Relaxed point defects in SnZn26Te27 (Cm)

Each is one defect in a periodic cell, named by the atoms that it adds and removes. Nearby atoms may have rearranged, and its site needn't be the most stable one. Unless it was free, the lattice is the bulk crystal's, which may come from another functional.

One Te vacancy (SnTe26Zn26, charge +2), relaxed in r2SCAN+rVV10:
53
Lattice="-0.0253 0 10.5842 -11.1698 -6.4863 0.0072 11.1698 -6.4863 -0.0072" pbc="T T T"
Zn -3.748 -6.48 0.048
Zn 3.733 -6.489 0.024
Zn 0.017 -8.571 0.065
Zn 0.008 -4.422 0.064
Zn -3.939 -10.319 0.238
Zn -3.944 -2.651 0.23
Sn -9.469 -6.507 0.614
Te 3.697 -10.81 2.625
Te 3.703 -6.485 2.616
Te 3.695 -2.162 2.613
Te -3.738 -10.797 2.734
Te 0.008 -8.606 2.669
Te -3.742 -6.481 2.672
Te 0.008 -4.366 2.67
Te -3.733 -2.173 2.726
Te 11.024 -6.484 2.841
Zn 2.506 -8.647 3.517
Zn 6.149 -6.489 3.483
Zn 2.507 -4.326 3.514
Zn -1.236 -10.698 3.577
Zn -5.005 -8.609 3.553
Zn -8.722 -6.484 3.644
Zn -1.265 -6.487 3.568
Zn -5.005 -4.356 3.56
Zn -1.233 -2.271 3.574
Te 2.501 -8.613 6.14
Te 6.19 -6.492 6.13
Te 2.506 -4.361 6.137
Te -1.244 -10.724 6.218
Te -4.993 -8.615 6.179
Te -8.678 -6.481 6.241
Te -1.241 -6.486 6.195
Te -4.995 -4.355 6.182
Te -1.235 -2.24 6.213
Zn 8.734 -6.485 6.439
Zn 1.285 -10.776 6.965
Zn 4.984 -8.675 6.988
Zn -2.539 -4.373 7.048
Zn 4.993 -4.299 6.978
Zn 1.293 -2.194 6.958
Zn -2.543 -8.592 7.067
Zn -6.207 -6.486 7.12
Zn 1.249 -6.484 7.054
Te 1.186 -10.646 9.579
Te 5.001 -8.574 9.634
Te 5.017 -4.419 9.626
Te 1.213 -2.372 9.571
Te -2.473 -8.583 9.705
Te -6.258 -6.485 9.738
Te 1.257 -6.495 9.69
Te -2.476 -4.377 9.685
Zn 3.713 -10.682 10.518
Zn 3.737 -2.308 10.504

One Te vacancy (SnTe26Zn26, charge -2), relaxed in r2SCAN+rVV10:
53
Lattice="-0.0253 0 10.5842 -11.1698 -6.4863 0.0072 11.1698 -6.4863 -0.0072" pbc="T T T"
Zn -0.1 -8.416 0.009
Zn 7.162 -8.287 0.01
Zn 4.925 -7.254 0.063
Sn -9.185 -6.251 0.571
Te 3.726 -6.553 2.531
Te 3.684 -10.795 2.597
Te -3.774 -6.52 2.65
Te 3.671 -2.15 2.628
Te -0.071 -8.641 2.66
Te 7.365 -4.409 2.661
Te -0.03 -4.338 2.655
Te -3.732 -2.181 2.702
Te 11.109 -6.469 2.787
Zn -5 -8.707 3.521
Zn 2.472 -8.651 3.496
Zn 2.511 -4.395 3.462
Zn -5.022 -4.343 3.504
Zn -1.331 -10.784 3.574
Zn -1.287 -6.482 3.57
Zn -1.263 -2.199 3.599
Zn 6.119 -6.588 3.656
Zn -8.697 -6.409 3.716
Te 2.388 -8.609 6.11
Te -4.989 -4.399 6.132
Te 2.462 -4.398 6.124
Te -1.369 -10.842 6.212
Te -5.034 -8.743 6.179
Te -1.313 -6.485 6.224
Te -1.289 -2.181 6.235
Te 6.118 -6.68 6.321
Te -8.72 -6.498 6.309
Zn 1.146 -10.767 6.965
Zn 1.23 -2.247 7.025
Zn -2.549 -8.653 7.104
Zn -6.18 -6.548 7.095
Zn 4.944 -4.445 7.111
Zn -2.552 -4.329 7.143
Zn 1.167 -6.5 7.171
Zn 8.611 -6.529 7.239
Zn 4.839 -8.874 7.266
Zn 4.027 -9.826 9.325
Te 1.313 -10.412 9.567
Te 1.262 -2.287 9.639
Te -2.605 -8.607 9.744
Te -6.312 -6.407 9.702
Te 4.981 -4.562 9.73
Te 8.914 -6.48 9.818
Te 1.298 -6.406 9.782
Te -2.708 -4.145 9.771
Zn 7.481 -4.433 10.534
Zn 3.819 -2.351 10.482
Zn -3.82 -6.411 10.575
Zn -0.139 -4.354 10.563

One Te vacancy (SnTe26Zn26, charge -1, atomic moments summing to 0.5 μB), loosely relaxed in r2SCAN+rVV10:
53
Lattice="-0.0253 0 10.5842 -11.1698 -6.4863 0.0072 11.1698 -6.4863 -0.0072" pbc="T T T"
Zn 0.061 -8.551 0.043
Zn -3.703 -6.584 0.017
Zn -0.154 -4.237 0.027
Zn 3.836 -6.659 0.078
Sn -8.882 -6.087 0.569
Te 7.294 -8.717 2.526
Te 3.667 -2.179 2.634
Te -0.045 -8.693 2.687
Te -3.76 -6.563 2.671
Te 3.679 -6.488 2.686
Te 11.1 -6.511 2.669
Te -7.505 -4.374 2.736
Te -0.092 -4.35 2.672
Te 7.425 -4.411 2.66
Zn -4.999 -8.742 3.52
Zn 2.463 -8.671 3.506
Zn -5.006 -4.388 3.537
Zn 2.415 -4.318 3.52
Zn -1.359 -2.172 3.498
Zn -1.26 -10.881 3.628
Zn 6.18 -6.576 3.558
Zn -1.28 -6.531 3.583
Zn -8.794 -6.502 3.744
Te 2.499 -8.604 6.13
Te -4.973 -8.762 6.174
Te 6.174 -6.611 6.198
Te -1.265 -6.541 6.236
Te -4.978 -4.466 6.18
Te 2.45 -4.359 6.163
Te -1.326 -2.219 6.159
Te -1.25 -10.887 6.282
Te -8.728 -6.561 6.332
Zn 1.284 -10.776 7.025
Zn 4.948 -4.437 7.044
Zn 4.999 -8.811 7.114
Zn -2.489 -8.716 7.112
Zn -6.208 -6.624 7.117
Zn 1.227 -6.502 7.119
Zn -2.513 -4.383 7.132
Zn 1.155 -2.258 7.092
Zn 8.634 -6.565 7.18
Zn 4.295 -8.903 9.542
Te 1.822 -10.193 9.552
Te -6.223 -6.653 9.73
Te 5.013 -4.523 9.684
Te 1.178 -2.184 9.69
Te -2.449 -8.747 9.756
Te 8.624 -6.707 9.778
Te 1.224 -6.354 9.77
Te -2.721 -4.293 9.751
Zn 6.784 -8.483 10.375
Zn 3.711 -2.424 10.481
Zn 7.519 -4.495 10.568

One Te vacancy (SnTe26Zn26, charge -3, atomic moments summing to 0.5 μB), relaxed in r2SCAN+rVV10:
53
Lattice="-0.0253 0 10.5842 -11.1698 -6.4863 0.0072 11.1698 -6.4863 -0.0072" pbc="T T T"
Zn 6.905 -8.527 0.043
Sn -9.105 -6.167 0.563
Te 3.71 -6.534 2.444
Te 3.659 -2.167 2.641
Te 3.673 -10.809 2.671
Te -0.071 -8.652 2.663
Te -3.774 -6.529 2.65
Te 7.377 -4.395 2.659
Te -0.037 -4.338 2.667
Te -3.757 -2.19 2.708
Te 11.105 -6.472 2.758
Zn -5.016 -8.707 3.524
Zn 2.49 -8.597 3.489
Zn 2.516 -4.438 3.48
Zn -1.317 -10.806 3.606
Zn 6.075 -6.563 3.586
Zn -1.288 -6.49 3.568
Zn -5.014 -4.356 3.551
Zn -1.279 -2.19 3.591
Zn -8.716 -6.437 3.731
Te 2.353 -8.583 6.096
Te 2.442 -4.373 6.142
Te -5.04 -8.689 6.185
Te 6.091 -6.615 6.237
Te -1.343 -6.477 6.223
Te -5.053 -4.311 6.155
Te -1.306 -2.18 6.233
Te -1.355 -10.866 6.261
Te -8.737 -6.487 6.329
Zn 1.168 -10.744 7.047
Zn -2.552 -8.666 7.103
Zn -6.19 -6.483 7.1
Zn 4.945 -4.4 7.094
Zn -2.608 -4.324 7.126
Zn 1.209 -2.231 7.055
Zn 1.141 -6.481 7.167
Zn 8.549 -6.549 7.241
Zn 4.72 -8.699 7.396
Zn 4.707 -9.851 9.525
Te 1.584 -10.295 9.589
Te -2.567 -8.701 9.743
Te -6.258 -6.369 9.724
Te 4.942 -4.544 9.71
Te 1.236 -2.236 9.661
Te 8.716 -6.653 9.831
Te 1.275 -6.403 9.776
Te -2.666 -4.225 9.768
Zn 4.763 -7.29 10.162
Zn 7.442 -4.502 10.534
Zn 3.823 -2.306 10.457
Zn -0.071 -8.496 10.58
Zn -3.755 -6.492 10.575
Zn -0.12 -4.342 10.567

One Zn vacancy (SnTe27Zn25, charge -2), relaxed in r2SCAN+rVV10:
53
Lattice="-0.0253 0 10.5842 -11.1698 -6.4863 0.0072 11.1698 -6.4863 -0.0072" pbc="T T T"
Zn -3.759 -6.487 0.033
Sn -9.338 -6.501 1.058
Te 7.387 -8.675 2.591
Te -0.024 -8.646 2.648
Te 3.705 -6.487 2.599
Te -7.501 -4.357 2.624
Te -0.025 -4.322 2.641
Te 7.383 -4.29 2.603
Te 3.676 -2.146 2.601
Te -3.759 -6.482 2.673
Te 11.014 -6.481 3.052
Zn 2.512 -8.678 3.483
Zn -5.046 -8.645 3.517
Zn -1.256 -6.483 3.526
Zn 6.214 -6.486 3.469
Zn -5.049 -4.317 3.517
Zn 2.51 -4.303 3.472
Zn -1.349 -10.75 3.582
Zn -1.348 -2.215 3.575
Te -8.683 -6.48 5.996
Te 2.452 -8.654 6.134
Te 6.219 -6.491 6.107
Te 2.458 -4.314 6.124
Te -1.29 -10.779 6.239
Te -4.999 -8.617 6.175
Te -1.264 -6.485 6.182
Te -4.994 -4.352 6.176
Te -1.287 -2.185 6.23
Zn 1.277 -10.91 7.009
Zn 4.955 -8.64 6.969
Zn 1.252 -6.481 7.032
Zn 4.96 -4.338 6.96
Zn 1.279 -2.057 6.998
Zn -2.516 -8.636 7.105
Zn -6.349 -6.485 7.096
Zn -2.51 -4.33 7.098
Zn 8.673 -6.485 7.174
Te 1.258 -10.718 9.641
Te 5.037 -8.572 9.609
Te 5.052 -4.416 9.601
Te 1.283 -2.286 9.628
Te -2.524 -8.637 9.742
Te -6.262 -6.487 9.732
Te 1.229 -6.493 9.688
Te -2.527 -4.335 9.731
Te 8.941 -6.488 9.768
Zn 7.532 -8.521 10.516
Zn 3.724 -6.488 10.545
Zn 7.54 -4.454 10.527
Zn 3.776 -10.632 10.564
Zn -0.014 -8.645 10.582
Zn -0.017 -4.341 10.572
Zn 3.794 -2.355 10.552

One interstitial Te atom (SnTe28Zn26, charge -2), loosely relaxed in r2SCAN+rVV10:
55
Lattice="-0.0253 0 10.5842 -11.1698 -6.4863 0.0072 11.1698 -6.4863 -0.0072" pbc="T T T"
Zn -3.606 -6.508 0.151
Zn -0.512 -9.707 0.415
Sn -9.669 -6.465 0.819
Te -1.1 -12.078 1.468
Te 7.47 -8.494 2.535
Te 3.695 -6.389 2.477
Te -0.003 -4.325 2.539
Te 3.832 -10.668 2.625
Te -3.815 -10.616 2.6
Te -7.365 -8.651 2.552
Te 0.062 -8.568 2.74
Te -3.688 -6.413 2.758
Zn 6.173 -6.31 3.325
Zn 2.563 -8.51 3.491
Zn 2.468 -4.259 3.46
Zn -4.853 -4.164 3.511
Zn -4.99 -8.57 3.582
Zn -1.182 -6.428 3.567
Zn -1.335 -2.329 3.597
Zn -0.893 -10.864 3.714
Zn -8.212 -6.434 3.671
Te 0.482 -0.556 4.065
Te 6.035 -6.393 5.941
Te 2.467 -8.505 6.11
Te 2.411 -4.192 6.076
Te -4.909 -8.592 6.219
Te -1.242 -6.475 6.202
Te -4.945 -4.224 6.171
Te -1.24 -10.856 6.264
Te -1.489 -2.347 6.28
Zn 1.151 -1.87 6.345
Te -8.294 -6.309 6.383
Zn 8.47 -6.568 6.81
Zn 1.338 -10.747 6.939
Zn 4.946 -8.558 7.002
Zn 4.897 -4.238 6.955
Zn -2.408 -8.669 7.088
Zn 1.247 -6.345 7.12
Zn -2.575 -4.457 7.239
Zn -5.903 -6.39 7.286
Te 8.513 -6.432 9.343
Te 1.179 -2.129 9.425
Te 1.456 -10.607 9.545
Te 5.015 -8.517 9.625
Te 4.825 -4.323 9.569
Te -2.579 -8.692 9.718
Te 1.075 -6.611 9.69
Te -2.495 -4.332 9.822
Te -6.118 -6.447 9.871
Zn 7.516 -8.521 10.45
Zn 3.54 -6.454 10.416
Zn 0.115 -4.309 10.443
Zn 3.625 -2.172 10.419
Zn 3.881 -10.649 10.54
Zn 7.27 -4.396 10.49

One interstitial Te atom (SnTe28Zn26, charge -1, atomic moments summing to 0.6 μB), loosely relaxed in r2SCAN+rVV10:
55
Lattice="-0.0253 0 10.5842 -11.1698 -6.4863 0.0072 11.1698 -6.4863 -0.0072" pbc="T T T"
Zn -3.65 -6.467 0.135
Zn -0.449 -9.653 0.323
Sn -9.624 -6.374 0.709
Te -1.12 -12.132 1.191
Te 3.709 -6.436 2.505
Te 3.846 -10.696 2.634
Te -3.821 -10.648 2.632
Te -7.398 -8.666 2.593
Te 7.541 -8.509 2.567
Te 0.028 -4.309 2.587
Te 0.031 -8.595 2.699
Te -3.697 -6.408 2.745
Zn 6.182 -6.381 3.375
Zn 2.542 -8.564 3.485
Zn 2.5 -4.315 3.498
Zn -4.838 -4.161 3.538
Zn -1.242 -10.721 3.62
Zn -4.992 -8.55 3.594
Zn -8.36 -6.454 3.573
Zn -1.194 -6.434 3.566
Zn -1.204 -2.234 3.597
Te -10.929 -6.589 3.9
Te 6.121 -6.436 5.983
Te 2.51 -8.563 6.095
Te 2.471 -4.287 6.116
Te -4.939 -8.584 6.221
Te -1.216 -6.455 6.2
Te -4.923 -4.258 6.188
Te -1.284 -10.713 6.268
Te -8.448 -6.448 6.292
Te -1.291 -2.265 6.264
Zn 1.301 -10.788 6.843
Zn 8.62 -6.494 6.754
Zn 1.267 -2.077 6.937
Zn 4.986 -8.588 7.012
Zn 4.963 -4.281 6.962
Zn -2.467 -8.573 7.136
Zn 1.275 -6.431 7.125
Zn -6.039 -6.409 7.227
Zn -2.494 -4.37 7.178
Te 8.404 -6.428 9.306
Te 1.505 -10.561 9.449
Te 5.038 -8.521 9.641
Te 4.826 -4.335 9.585
Te 1.212 -2.238 9.573
Te 1.098 -6.664 9.703
Te -2.597 -8.655 9.751
Te -6.153 -6.445 9.833
Te -2.487 -4.325 9.784
Zn 3.557 -6.472 10.445
Zn 7.523 -8.549 10.491
Zn 0.067 -4.435 10.514
Zn 7.261 -4.344 10.489
Zn 3.697 -2.19 10.484
Zn 3.903 -10.639 10.551

One interstitial Zn atom (SnTe27Zn27, charge +2), relaxed in r2SCAN+rVV10:
55
Lattice="-0.0253 0 10.5842 -11.1698 -6.4863 0.0072 11.1698 -6.4863 -0.0072" pbc="T T T"
Zn -3.707 -10.743 0.04
Zn 3.683 -6.45 0.039
Zn -3.709 -2.154 0.041
Zn -0.046 -8.541 0.065
Zn -3.656 -6.455 0.071
Zn -0.062 -4.374 0.07
Sn -8.719 -6.461 0.907
Te -3.739 -10.773 2.659
Te 3.736 -10.714 2.715
Te -0.026 -8.588 2.678
Te 7.43 -8.601 2.653
Te -3.736 -6.447 2.684
Te 3.708 -6.446 2.655
Te 11.087 -6.45 2.713
Te -0.026 -4.308 2.683
Te 3.736 -2.18 2.71
Zn 6.198 -6.443 3.515
Zn -1.278 -10.7 3.578
Zn -4.903 -8.61 3.574
Zn 2.434 -8.55 3.576
Zn -1.265 -6.448 3.584
Zn -4.906 -4.283 3.579
Zn 2.434 -4.345 3.571
Zn -1.281 -2.194 3.571
Zn -8.666 -6.444 3.792
Te 6.176 -6.445 6.137
Te -1.287 -10.764 6.201
Te -4.988 -8.615 6.195
Te 2.455 -8.589 6.199
Te -1.277 -6.444 6.207
Te -4.987 -4.276 6.2
Te 2.453 -4.301 6.194
Te -1.282 -2.128 6.191
Te -8.72 -6.443 6.341
Zn 1.193 -10.725 7.021
Zn 4.952 -8.592 7.017
Zn -6.18 -6.447 7.037
Zn 8.653 -6.449 7.006
Zn 4.951 -4.298 7.011
Zn 1.195 -2.165 7.019
Zn -2.503 -8.594 7.082
Zn 1.199 -6.446 7.076
Zn -2.502 -4.293 7.08
Te 8.537 -6.451 9.649
Te 1.157 -10.706 9.686
Te -2.52 -8.607 9.717
Te 4.978 -8.519 9.658
Te -6.175 -6.448 9.701
Te 1.207 -6.449 9.712
Te 4.98 -4.385 9.654
Te -2.53 -4.293 9.714
Te 1.155 -2.212 9.686
Zn 3.808 -10.595 10.539
Zn 10.92 -6.457 10.518
Zn 3.801 -2.312 10.528

One interstitial Sn atom (Sn2Te27Zn26, charge +4), relaxed in r2SCAN+rVV10:
55
Lattice="-0.0253 0 10.5842 -11.1698 -6.4863 0.0072 11.1698 -6.4863 -0.0072" pbc="T T T"
Zn -3.719 -10.725 0.029
Sn 0.028 -0.037 0.027
Zn -0.083 -8.491 0.109
Zn -3.632 -6.492 0.055
Zn 3.722 -6.417 0.052
Zn -0.041 -4.43 0.104
Zn -3.651 -2.248 0.081
Zn 3.799 -2.227 0.06
Zn -7.289 -4.307 0.253
Te -3.708 -10.811 2.616
Te 0.016 -8.612 2.693
Te -3.706 -6.493 2.663
Te 3.761 -6.463 2.659
Te 0.034 -4.355 2.691
Te -3.714 -2.159 2.679
Te 3.749 -2.203 2.659
Te 3.727 -10.789 2.783
Te 0.003 -0.018 2.81
Zn -1.267 -10.723 3.499
Zn -4.924 -8.654 3.482
Zn 2.501 -8.575 3.49
Zn -8.58 -6.535 3.5
Zn 6.243 -6.467 3.48
Zn -4.914 -4.341 3.482
Zn -1.261 -2.282 3.548
Zn -1.242 -6.472 3.566
Zn 2.508 -4.345 3.557
Te -1.31 -10.794 6.128
Te -4.877 -8.755 6.114
Te 2.484 -8.561 6.144
Te 6.286 -6.369 6.117
Te -4.871 -4.322 6.149
Te -8.7 -6.563 6.153
Te -1.222 -6.485 6.184
Te 2.51 -4.342 6.185
Te -1.239 -2.187 6.17
Zn 1.117 -10.796 6.859
Zn 5.12 -8.446 6.959
Zn -6.053 -6.698 6.982
Zn 8.752 -6.508 6.97
Zn 1.22 -2.242 7.003
Zn -2.439 -8.604 7.079
Zn 1.218 -6.425 7.104
Zn -2.384 -4.355 7.115
Zn 4.964 -4.306 7.077
Sn -7.35 -4.325 7.915
Te 8.563 -6.489 9.644
Te 1.217 -10.663 9.712
Te -2.501 -8.634 9.691
Te 5.01 -8.567 9.747
Te 1.249 -6.481 9.716
Te -2.483 -4.344 9.719
Te 4.974 -4.335 9.685
Te 1.283 -2.326 9.673
Te -6.174 -6.547 9.755

One interstitial Sn atom (Sn2Te27Zn26, charge +2), loosely relaxed in r2SCAN+rVV10:
55
Lattice="-0.0253 0 10.5842 -11.1698 -6.4863 0.0072 11.1698 -6.4863 -0.0072" pbc="T T T"
Zn 3.715 -6.535 0.005
Zn -0.039 -4.355 0.048
Zn -7.214 -4.233 0.042
Zn -3.697 -2.23 0.047
Zn -0.017 -8.43 0.05
Zn -3.71 -6.482 0.095
Sn -1.035 -11.269 0.686
Sn -9.188 -6.544 0.685
Te 3.743 -6.469 2.613
Te 7.419 -4.324 2.624
Te 3.754 -2.194 2.624
Te 3.757 -10.767 2.692
Te 0.019 -8.582 2.709
Te -3.722 -6.469 2.701
Te 0.014 -4.327 2.655
Te -3.729 -2.167 2.653
Te -0.001 -0.013 2.993
Zn 6.213 -6.503 3.506
Zn 2.499 -4.34 3.51
Zn -4.93 -8.622 3.558
Zn 2.527 -8.591 3.555
Zn -1.254 -6.433 3.589
Zn -4.926 -4.313 3.59
Zn -1.299 -2.275 3.581
Zn -1.291 -10.67 3.717
Zn -8.501 -6.49 3.713
Te 6.207 -6.485 6.119
Te 2.486 -4.334 6.123
Te -4.966 -8.638 6.184
Te 2.503 -8.6 6.171
Te -1.251 -6.458 6.21
Te -4.955 -4.316 6.209
Te -1.251 -2.168 6.196
Te -1.268 -10.757 6.296
Te -8.65 -6.48 6.291
Zn 1.265 -10.771 6.936
Zn 4.996 -8.635 7.024
Zn 1.237 -6.46 7.035
Zn 8.68 -6.488 6.98
Zn 4.974 -4.332 6.951
Zn 1.254 -2.189 6.961
Zn -2.503 -8.577 7.099
Zn -6.144 -6.473 7.097
Zn -2.483 -4.314 7.096
Te 1.37 -10.56 9.597
Te 8.571 -6.563 9.618
Te 4.886 -4.419 9.586
Te 1.189 -2.282 9.597
Te -2.557 -8.645 9.734
Te 5.012 -8.6 9.66
Te -6.204 -6.528 9.733
Te 1.238 -6.417 9.674
Te -2.516 -4.363 9.72
Zn 7.267 -4.387 10.496
Zn 3.728 -2.336 10.493

One interstitial Sn atom (Sn2Te27Zn26, charge +1, atomic moments summing to 0.6 μB), relaxed in r2SCAN+rVV10:
55
Lattice="-0.0253 0 10.5842 -11.1698 -6.4863 0.0072 11.1698 -6.4863 -0.0072" pbc="T T T"
Zn -0.012 -8.501 0.034
Zn -7.254 -4.253 0.015
Zn -3.716 -6.505 0.094
Zn -0.03 -4.343 0.056
Zn -3.688 -2.216 0.054
Sn -9.446 -6.452 0.633
Sn -0.824 -11.459 0.652
Te 3.753 -6.446 2.587
Te 7.425 -4.318 2.633
Te 3.747 -2.185 2.624
Te 3.745 -10.777 2.668
Te 0.027 -8.604 2.695
Te -3.73 -6.489 2.71
Te 0.009 -4.34 2.674
Te -3.74 -2.172 2.67
Te -0.053 -0.081 3.238
Zn 2.547 -8.574 3.494
Zn 6.214 -6.484 3.512
Zn 2.507 -4.33 3.518
Zn -4.955 -8.653 3.565
Zn -1.252 -6.467 3.581
Zn -4.943 -4.326 3.584
Zn -1.294 -10.704 3.666
Zn -8.547 -6.504 3.65
Zn -1.333 -2.332 3.653
Te 2.526 -8.562 6.099
Te 6.208 -6.472 6.13
Te 2.491 -4.322 6.136
Te -4.966 -8.636 6.191
Te -1.248 -6.469 6.209
Te -4.961 -4.32 6.212
Te -1.279 -10.739 6.273
Te -8.631 -6.472 6.258
Te -1.286 -2.223 6.267
Zn 1.277 -10.742 6.827
Zn 4.996 -8.629 7.031
Zn 1.243 -6.459 7.045
Zn 8.695 -6.483 6.976
Zn 4.977 -4.321 7.001
Zn 1.247 -2.164 6.951
Zn -2.507 -8.579 7.116
Zn -6.148 -6.476 7.114
Zn -2.506 -4.361 7.15
Te 1.476 -10.398 9.423
Te 8.549 -6.548 9.612
Te 4.918 -4.361 9.628
Te 1.218 -2.296 9.584
Te -2.542 -8.642 9.741
Te 5.026 -8.594 9.67
Te -6.196 -6.513 9.74
Te 1.228 -6.417 9.689
Te -2.52 -4.372 9.767
Zn 7.337 -4.365 10.536
Zn 3.716 -2.259 10.525
Zn 3.708 -6.495 10.553

Te in place of one Zn atom (SnTe28Zn25, charge +4), relaxed in r2SCAN+rVV10:
54
Lattice="-0.0253 0 10.5842 -11.1698 -6.4863 0.0072 11.1698 -6.4863 -0.0072" pbc="T T T"
Zn -3.718 -6.474 0.043
Zn 3.769 -6.482 0.033
Zn -0.022 -4.444 0.045
Zn -3.783 -10.571 0.115
Zn -7.31 -8.638 0.059
Zn -0.018 -8.534 0.054
Sn -11.029 -6.474 0.062
Zn -7.295 -4.319 0.057
Zn -3.765 -2.36 0.103
Te 3.724 -6.491 2.646
Te 0.067 -4.393 2.642
Te -3.737 -10.776 2.707
Te -7.412 -8.669 2.667
Te 0.055 -8.617 2.655
Te -3.704 -6.486 2.659
Te -7.412 -4.309 2.663
Te -3.731 -2.212 2.699
Te -11.087 -6.501 2.843
Zn -1.241 -10.734 3.382
Zn 6.22 -6.497 3.378
Zn -1.233 -2.279 3.355
Zn 2.538 -8.654 3.529
Zn -1.246 -6.5 3.531
Zn 2.545 -4.326 3.539
Zn -4.947 -8.595 3.569
Zn -8.488 -6.488 3.575
Zn -4.952 -4.382 3.572
Te 5.976 -6.473 6.048
Te -1.091 -2.401 6.019
Te -1.141 -10.602 6.061
Te -4.981 -8.614 6.187
Te 2.505 -8.622 6.165
Te -8.649 -6.48 6.194
Te -1.208 -6.496 6.166
Te 2.506 -4.362 6.175
Te -4.962 -4.335 6.189
Zn 1.349 -10.808 7.003
Te 8.721 -6.519 7.013
Zn 1.379 -2.165 7.01
Zn 4.96 -8.734 7.096
Zn -2.562 -8.533 7.11
Zn -6.17 -6.467 7.11
Zn 1.254 -6.495 7.072
Zn -2.532 -4.432 7.097
Zn 4.961 -4.22 7.101
Te 1.317 -10.641 9.664
Te -2.477 -8.597 9.714
Te 4.974 -8.621 9.705
Te -6.208 -6.481 9.721
Te 1.283 -6.489 9.688
Te -2.478 -4.351 9.702
Te 4.964 -4.334 9.709
Te 1.303 -2.313 9.67
Te 8.548 -6.46 10.104

Te in place of one Zn atom (SnTe28Zn25, charge +2), loosely relaxed in r2SCAN+rVV10:
54
Lattice="-0.0253 0 10.5842 -11.1698 -6.4863 0.0072 11.1698 -6.4863 -0.0072" pbc="T T T"
Zn -3.605 -10.81 0.041
Zn 3.795 -6.488 0.007
Zn -3.607 -2.174 0.04
Zn -0.006 -8.552 0.075
Zn -3.715 -6.491 0.062
Zn -0.022 -4.43 0.086
Sn -10.807 -6.476 0.21
Te 3.901 -10.607 2.532
Te 3.938 -2.386 2.524
Te -8.798 -6.506 2.608
Te 3.733 -6.499 2.645
Te 0.012 -8.635 2.694
Te -3.671 -6.487 2.691
Te 0.025 -4.331 2.701
Te 7.367 -4.293 2.663
Te -3.798 -2.215 2.667
Te 10.537 -6.47 2.835
Zn 6.221 -6.501 3.539
Zn 2.47 -8.603 3.598
Zn -1.205 -6.481 3.615
Zn 2.493 -4.376 3.59
Zn -1.403 -10.567 3.692
Zn -4.851 -8.588 3.661
Zn -4.872 -4.393 3.656
Zn -1.39 -2.386 3.68
Te 6.252 -6.491 6.149
Te -4.959 -8.618 6.249
Te 2.511 -8.641 6.204
Te -8.683 -6.483 6.176
Te -1.217 -6.484 6.234
Te -4.963 -4.356 6.246
Te 2.513 -4.318 6.202
Te -1.248 -10.756 6.276
Te -1.241 -2.208 6.268
Zn 1.284 -10.851 6.977
Zn 5.02 -8.634 7.009
Zn 8.73 -6.487 7.015
Zn 5.024 -4.345 7.003
Zn 1.288 -2.114 6.999
Zn -2.483 -8.6 7.141
Zn -6.268 -6.487 7.109
Zn 1.273 -6.478 7.062
Zn -2.482 -4.364 7.122
Te 5.084 -8.561 9.64
Te 5.085 -4.421 9.632
Te 1.346 -10.611 9.653
Te -6.209 -6.489 9.743
Te 1.286 -6.484 9.714
Te 8.786 -6.492 9.686
Te 1.336 -2.368 9.676
Te -2.475 -8.621 9.768
Te -2.482 -4.359 9.753
Zn -7.284 -4.221 10.483
Zn 3.887 -2.275 10.472

Te in place of one Zn atom (SnTe28Zn25, charge +3, atomic moments summing to 0.6 μB), relaxed in r2SCAN+rVV10:
54
Lattice="-0.0253 0 10.5842 -11.1698 -6.4863 0.0072 11.1698 -6.4863 -0.0072" pbc="T T T"
Zn -0.026 -8.526 0.032
Zn -0.027 -4.452 0.019
Zn -3.731 -10.686 0.129
Zn -7.315 -8.637 0.097
Sn -11.117 -6.475 0.062
Zn -3.718 -6.477 0.054
Zn -7.304 -4.323 0.087
Zn -3.724 -2.266 0.124
Te 0.062 -8.594 2.625
Te 3.714 -6.489 2.604
Te 0.07 -4.406 2.612
Te -3.722 -10.798 2.735
Te -7.419 -8.664 2.701
Te -3.711 -6.485 2.675
Te -7.414 -4.314 2.692
Te -3.718 -2.173 2.733
Te -11.123 -6.495 2.852
Zn -1.222 -10.686 3.436
Zn -1.214 -2.316 3.419
Zn 2.537 -8.641 3.53
Zn -1.246 -6.496 3.54
Zn 6.171 -6.486 3.47
Zn 2.537 -4.343 3.544
Zn -4.937 -8.614 3.573
Zn -8.532 -6.487 3.583
Zn -4.934 -4.356 3.575
Te -1.046 -10.512 6.08
Te 5.838 -6.463 6.101
Te -0.999 -2.489 6.052
Te -4.971 -8.631 6.2
Te 2.504 -8.635 6.168
Te -8.63 -6.484 6.21
Te -1.23 -6.494 6.173
Te 2.507 -4.357 6.183
Te -4.956 -4.322 6.201
Te 8.735 -6.513 6.507
Zn 1.386 -10.811 7.038
Zn 1.245 -6.501 7.035
Zn 1.409 -2.167 7.045
Zn 4.95 -8.726 7.118
Zn -2.549 -8.546 7.129
Zn -6.146 -6.473 7.11
Zn -2.524 -4.419 7.119
Zn 4.945 -4.217 7.142
Te 1.271 -6.491 9.648
Te 1.312 -10.662 9.696
Te -2.5 -8.62 9.736
Te 4.98 -8.637 9.73
Te -6.213 -6.483 9.732
Te -2.499 -4.336 9.728
Te 4.971 -4.322 9.746
Te 1.301 -2.294 9.702
Te 8.547 -6.473 9.844
Zn 3.729 -6.485 10.578
